Relaxed surfaces of SnReO3 (R-3)

Miller indices refer to the conventional cell with roughly a = 4.8 Å, c = 22.4 Å. A slab's termination, or an adsorbate's site, needn't be the most stable one. Unless it was free, the lattice is the bulk crystal's, which may come from another functional.

A (0001) slab (12 O, 4 Re and 4 Sn atoms), relaxed in r2SCAN+rVV10:
20
Lattice="4.7006 0 0 -2.3503 4.0708 0 0 0 27.2198" pbc="T T F"
Sn 0 0 7.257
O -0.779 1.352 8.609
O 1.569 2.72 8.609
O -0.79 4.07 8.609
Re 2.35 1.357 9.863
Re 0 2.714 9.866
O 3.141 0.002 11.115
O 0.782 1.35 11.115
O 3.128 2.719 11.115
Sn 0 0 12.472
Sn 0 2.714 14.748
O -0.782 1.364 16.105
O 1.56 2.712 16.105
O -0.778 4.066 16.105
Re 0 0 17.354
Re 2.35 1.357 17.357
O 0.779 1.362 18.61
O -1.56 2.715 18.61
O 0.781 4.064 18.61
Sn 0 2.714 19.963
